Relaxed structures from a DFT study of interstitial H near the interface of amorphous HfO2 on amorphous SiO2

They can include metastable forms and reference structures, such as a clean host or a free molecule. Learned potentials proposed many of the starting structures, and made any amorphous part.

A periodic cell (HHf80O300Si70, charge -1), relaxed in HSE06:
451
Lattice="11 11 0 -11 11 0 0 0 24.3671" pbc="T T T"
O -3.967 14.676 0.092
O 6.932 14.684 0.064
Hf -2.975 7.345 0.153
Hf -7.7 10.785 0.195
Hf 3.303 10.785 0.19
Si -3.026 13.353 0.176
Si 7.903 13.38 0.187
Hf -2.989 18.337 0.159
O 1.166 3.235 0.539
O 0.751 8.766 0.524
O 0.733 19.768 0.549
O 1.182 14.26 0.568
Hf -6.686 7.636 0.888
Hf 4.305 7.629 0.852
O -3.994 12.251 0.929
O 6.949 12.268 0.942
O -1.765 2.818 1.043
O -1.703 13.78 1.048
Hf -0.438 4.618 1.132
O -4.766 8.017 1.224
O 6.221 8.018 1.203
O -9.362 11.255 1.223
O 1.64 11.271 1.248
Hf -0.423 15.622 1.151
O -1.997 8.704 1.41
Hf -0.185 10.419 1.38
O -2.019 19.701 1.411
Hf -0.21 21.45 1.383
O -2.284 5.818 1.481
Hf -3.754 10.077 1.491
Hf 7.225 10.076 1.479
O -2.284 16.815 1.487
O 3.443 9.3 1.837
O 3.974 11.912 1.841
O -7.575 9.291 1.875
O -7.042 11.918 1.857
O -2.002 11.138 1.983
O 8.946 11.143 1.964
Hf -8.833 13.073 2.061
Hf 2.214 13.101 2.06
O 0.655 5.842 2.268
O 0.663 16.862 2.272
O 3.456 6.729 2.438
O -6.825 14.413 2.515
O 4.157 14.401 2.527
O 3.453 17.726 2.463
Hf -5.362 12.976 2.68
Hf 5.633 12.971 2.693
O 0.106 1.319 2.782
O -5.184 10.801 2.918
O 5.81 10.806 2.925
O 0.157 12.384 2.875
O 0.207 9.119 2.972
O -3.623 14.021 2.975
O 7.359 14.019 2.969
O 0.19 20.152 2.978
Hf -1.782 1.874 3.093
Hf -1.763 12.884 3.09
O -1.189 4.112 3.207
Hf -3.096 4.969 3.232
Hf 1.639 7.617 3.21
O -1.166 15.114 3.205
Hf -3.079 15.976 3.243
Hf 1.64 18.659 3.205
O -3.461 9.164 3.323
O 7.526 9.166 3.321
O 1.442 3.386 3.398
Hf -1.664 8.3 3.422
O 1.511 14.446 3.406
Hf -1.673 19.323 3.42
Hf -7.283 10.469 3.493
Hf 3.718 10.46 3.474
O -5.008 5.537 3.629
O -4.975 16.542 3.624
Hf 4.07 5.127 3.651
Hf 4.031 16.12 3.672
O -8.521 11.978 3.891
O 2.542 12.013 3.9
Hf 0.412 4.965 4.307
O -2.641 6.689 4.321
Hf 0.418 15.995 4.301
O -2.61 17.695 4.326
O -0.061 7.096 4.388
O 2.766 8.765 4.436
O -2.816 11.611 4.363
O 8.193 11.599 4.381
O -0.048 18.124 4.375
O 2.223 5.972 4.54
O -8.237 8.767 4.453
O -5.657 12.681 4.606
O 5.367 12.699 4.635
O 2.215 16.987 4.574
Hf -4.343 10.137 4.852
Hf 6.663 10.147 4.861
Hf 1.14 12.99 4.99
Hf 1.145 1.96 5.052
O -0.971 2.3 5.123
O -6.333 10.197 5.221
O 4.668 10.202 5.205
O -0.979 13.332 5.152
O -1.684 9.092 5.316
O -7.043 14.909 5.285
O 3.911 14.907 5.321
O -1.676 20.12 5.33
O -3.338 4.452 5.405
O -3.307 15.458 5.436
O 4.513 6.324 5.529
O -4.856 8.205 5.453
O 6.172 8.205 5.462
O 4.496 17.314 5.569
Hf -4.434 6.257 5.705
O 0.296 11.184 5.657
Hf -4.408 17.258 5.748
O 1.353 3.888 5.777
O -10.683 11.172 5.816
O 1.306 14.888 5.807
O -0.801 5.287 5.989
O -0.775 16.306 5.986
Hf -6.875 8.395 6.14
Hf 4.154 8.392 6.112
Hf 9.226 11.313 6.112
Hf -1.787 11.352 6.074
Hf -1.128 7.297 6.21
Hf -1.096 18.314 6.191
Hf -6.503 13.231 6.342
Hf 4.476 13.225 6.344
Hf -1.891 3.6 6.528
Hf 2.829 5.179 6.544
O 2.447 12.643 6.612
O -8.508 12.657 6.591
Hf -1.863 14.633 6.562
Hf 2.783 16.163 6.58
O -3.674 10.674 6.685
O 7.306 10.667 6.705
O -2.92 6.828 7.047
O 0.485 8.11 7.093
O 8.387 12.84 7.136
O -2.85 17.854 7.051
O 0.497 19.055 7.143
Hf 0.854 10.136 7.211
O -2.567 12.85 7.166
O 3.258 7.036 7.439
O -8.232 9.735 7.413
O 2.782 9.689 7.391
Hf 0.799 21.089 7.407
O 3.196 18.023 7.461
O -6.071 11.587 7.555
O 4.905 11.6 7.555
O -5.014 13.896 7.565
O 5.94 13.911 7.591
O 0.018 3.054 7.831
O -1.153 10.347 7.767
O 3.496 3.706 7.886
O 1.284 5.6 7.87
O -5.905 8.761 7.892
O 5.126 8.823 7.853
O 9.797 10.416 7.885
O 3.455 14.693 7.937
O -5.008 16.823 7.938
O 0.067 14.067 8.017
O 1.295 16.522 8.027
O -5.122 5.786 8.058
Hf -4.184 11.994 8.245
Hf 6.798 12.02 8.243
O -2.177 4.3 8.39
O -2.098 15.319 8.439
Hf 1.869 2.277 8.491
Hf 1.871 13.258 8.512
Hf 1.736 7.494 8.708
O 0.933 11.475 8.699
O -10.102 11.54 8.823
Hf 1.723 18.425 8.796
Hf -3.16 6.056 8.939
Hf -3.12 17.072 8.929
Hf -6.914 10.355 8.965
Hf 4.068 10.367 8.961
Hf -0.111 4.65 9.051
O -1.146 6.537 9.174
Hf -5.809 15.029 9.21
Hf -0.122 15.65 9.244
Hf -6.064 7.373 9.332
Hf 5.016 7.435 9.279
Hf 5.148 15.004 9.261
O -1.125 17.538 9.266
O -7.641 12.295 9.509
O 0.465 8.955 9.618
O -4.824 10.428 9.575
O 6.157 10.471 9.585
O 3.359 12.297 9.551
O 0.506 19.982 9.56
O -7.765 8.482 9.683
O 3.277 8.484 9.669
O -2.524 12.114 9.666
O 8.464 12.212 9.665
O 4.074 5.774 9.773
O -4.053 7.61 9.793
O 7.035 7.657 9.78
Hf -0.852 10.762 9.752
Hf 10.134 11.016 9.883
O 3.873 16.765 9.941
O 1.369 3.538 10.037
O -4.974 13.218 10.03
O 6.01 13.242 10.054
O -4.038 15.636 10.133
O -4.092 4.659 10.174
O 1.212 6.324 10.318
O 1.435 14.546 10.291
O 1.135 17.293 10.502
Hf -2.97 2.982 10.607
Hf -3.005 13.879 10.608
O -1.874 9.229 10.696
O 9.154 9.383 10.716
O -1.124 3.854 10.75
Hf -0.52 7.581 10.865
O -1.131 14.689 10.885
Hf -0.541 18.757 10.87
Hf -3.895 9.324 10.993
Hf 7.12 9.402 10.993
O -6.961 14.686 10.973
O -0.129 11.904 11.133
O 3.996 14.637 11.084
O -6.991 10.618 11.246
O -0.225 1.161 11.311
O -5.863 8.339 11.321
O 5.213 8.362 11.284
O 3.996 10.591 11.259
Hf 2.829 5.319 11.445
Hf -6.853 12.727 11.411
Hf 4.163 12.667 11.473
Hf 2.634 16.108 11.467
O -2.057 6.547 11.758
O -1.986 17.699 11.848
Hf 0.365 2.998 11.881
Hf 0.301 13.616 11.881
Si 4.242 9.304 12.206
Si -6.775 9.357 12.231
O -3.653 10.84 12.196
O 7.349 10.923 12.202
O 2.342 12.68 12.439
O -8.613 12.808 12.441
O 1.641 4.367 12.546
O 0.483 7.361 12.534
O -3.142 13.388 12.463
O 7.864 13.491 12.452
O 0.406 18.93 12.565
O 2.904 8.767 12.918
O -5.57 12.551 12.883
O 5.457 12.591 12.94
O 3.805 6.167 12.962
O -3.676 8.07 12.966
O 7.312 8.236 12.982
O 1.124 15.314 12.959
O 3.437 17.04 13.035
H -0.701 4.053 13.145
O -8.12 8.99 13.05
Si -4.02 12.146 13.056
Si 7.028 12.241 13.072
Si -2.582 6.841 13.239
Si -2.56 18.069 13.283
O -5.722 9.66 13.457
O 5.231 9.71 13.457
O 0.229 12.932 13.761
O 1.375 10.59 13.925
Si 1.636 12.175 13.859
Si -9.145 12.526 13.948
O 0.503 2.448 14.027
O -3.247 5.6 14.041
Si 0.118 7.066 14.073
Si -4.754 8.562 14.123
O -9.536 10.982 14.071
O -3.238 16.851 14.087
Si 0.11 18.603 14.104
O -1.454 7.494 14.199
Si 6.277 8.735 14.19
O -1.287 15.199 14.205
Si 2.108 9.202 14.278
O -1.494 18.759 14.289
Si 4.486 6.146 14.405
O -5.559 7.212 14.429
Si -8.856 9.564 14.39
Si 0.309 15.564 14.383
Si 4.242 17.101 14.428
O 0.246 5.559 14.593
O 5.543 7.383 14.634
O -3.628 11.862 14.6
O 7.505 12.003 14.602
O -5.831 15.68 14.592
O 0.52 17.14 14.601
Si -0.167 3.952 14.679
O 4.745 15.577 14.707
O 1.086 8.103 14.859
O 2.617 12.672 15.02
O -8.067 12.92 15.046
O 0.975 19.633 14.972
O -1.736 3.699 15.116
Si -2.52 15.795 15.087
O -3.866 9.273 15.267
O 7.218 9.48 15.266
Si -2.893 4.761 15.406
O 3.18 9.487 15.441
O -7.777 9.706 15.575
O 3.551 6.316 15.743
Si -3.385 10.768 15.737
Si 7.836 10.933 15.741
O -3.677 14.837 15.71
O 0.736 14.887 15.78
O 3.478 17.537 15.81
Si -5.283 14.968 15.94
O 6.841 14.965 16.024
Si 5.238 14.876 16.096
O 0.532 3.736 16.173
O 9.409 10.981 16.171
O -1.859 10.862 16.277
O 4.734 13.351 16.309
O -5.912 13.522 16.264
O -1.805 16.488 16.36
O -2.383 5.839 16.511
Si 3.22 12.812 16.505
Si -7.418 13.02 16.517
O 0.164 12.463 16.796
Si 3.395 9.892 16.974
O -4.281 11.109 17.031
O 0.575 1.249 17.093
Si -7.611 10.044 17.134
O 7.108 11.29 17.131
Si 0.782 13.948 17.086
Si 4.201 6.159 17.223
O 4.966 9.899 17.213
O -5.814 15.866 17.197
O 2.994 11.417 17.265
O -7.467 11.624 17.3
O 4.55 15.694 17.323
Si 4.156 17.264 17.269
Si 1.029 2.821 17.367
O 2.646 2.972 17.429
Si -1.088 11.667 17.449
O 2.355 13.84 17.399
O -5.402 6.972 17.479
Si 10.149 11.573 17.501
O 5.177 7.38 17.631
O -6.219 9.453 17.657
O 2.584 8.898 17.929
Si -2.108 16.746 17.918
O -3.43 17.603 18.041
Si -2.071 5.768 18.085
O -8.701 9.331 18.084
Si 6.204 10.374 18.078
Si -4.869 10.147 18.162
O -1.982 12.811 18.202
O -1.686 1.738 18.271
O 3.053 6.29 18.362
O 0.014 14.495 18.408
O 3.135 17.788 18.394
O -0.736 6.59 18.464
O -3.932 8.881 18.531
O -0.88 17.557 18.55
O -2.014 4.252 18.578
Si 6.425 7.51 18.637
O 6.944 9.033 18.598
O 10.309 10.409 18.616
O -0.652 10.637 18.618
O -2.409 15.366 18.696
O 0.397 3.222 18.812
Si -4.501 7.376 18.755
O -3.261 6.409 18.934
Si 2.681 7.735 19.041
Si -1.453 14.118 19.011
Si -1.18 3.015 19.132
Si 2.515 19.1 19.124
O 5.848 11.236 19.389
O -5.1 11.052 19.467
O 1.103 18.717 19.722
O 1.275 7.601 19.756
Si -0.274 7.241 19.866
Si -0.403 18.242 19.92
O 6.039 7.046 20.145
O -5.313 7.217 20.129
Si -1.133 10.213 20.108
Si 9.779 10.155 20.128
O 3.752 8.245 20.159
O -1.062 8.612 20.219
O -1.269 19.553 20.323
O -7.527 8.544 20.369
O -2.642 10.696 20.405
O 8.306 10.762 20.366
Si -4.066 11.405 20.641
Si 6.879 11.466 20.605
O -1.475 13.872 20.621
O -1.45 2.837 20.723
O -3.905 12.997 20.755
O 7.062 13.048 20.784
O -0.509 6.176 21.073
Si 4.794 7.448 21.108
O -0.515 17.15 21.113
Si -6.451 7.632 21.174
O -0.176 10.943 21.19
O 10.774 10.883 21.186
Si -2.79 2.809 21.625
Si -2.778 13.801 21.591
O 3.974 6.174 21.658
O 3.768 17.327 21.715
O 6.204 10.856 21.927
O -3.314 4.289 21.983
O -4.737 10.892 22.005
O -3.339 15.263 21.963
O 5.39 8.386 22.306
O -5.686 8.457 22.36
O 0.937 1.867 22.553
Si -0.362 6.585 22.64
O 0.99 7.537 22.607
Si -10.644 11.337 22.618
Si 0.379 11.366 22.636
O 0.943 12.9 22.583
O 5.111 15.285 22.644
O 0.989 18.526 22.635
Si -0.356 17.572 22.672
O 2.531 4.104 22.758
O 2.52 15.14 22.781
O -5.87 15.154 22.773
Si 3.825 5.106 22.88
O -9.34 10.293 22.913
O 1.681 10.316 22.919
Si 3.782 16.184 22.875
Si -4.899 9.699 23.044
Si 6.108 9.675 22.992
O -2.544 13.023 23.011
O 8.394 13.014 23.039
Si -4.398 4.636 23.145
O -1.625 7.426 23.119
O -1.622 18.407 23.148
Si -4.372 15.592 23.175
Si 1.921 2.782 23.478
Si 1.544 8.72 23.519
Si 1.929 13.815 23.503
Si 1.53 19.717 23.547
O -4.257 6.155 23.58
O -4.26 17.122 23.581
O -0.239 5.348 23.686
O -0.228 16.328 23.701
O 3.138 8.66 23.82
O -3.513 9.327 23.784
O 7.486 9.333 23.762
O -7.875 8.665 23.859
O -0.581 11.077 23.868
O 10.403 11.077 23.862
O -7.928 12.779 24.025
O 3.074 12.808 24.057
O 3.844 5.955 24.241
O 5.247 10.241 24.26
O -5.739 10.258 24.327
O 3.867 16.959 24.278
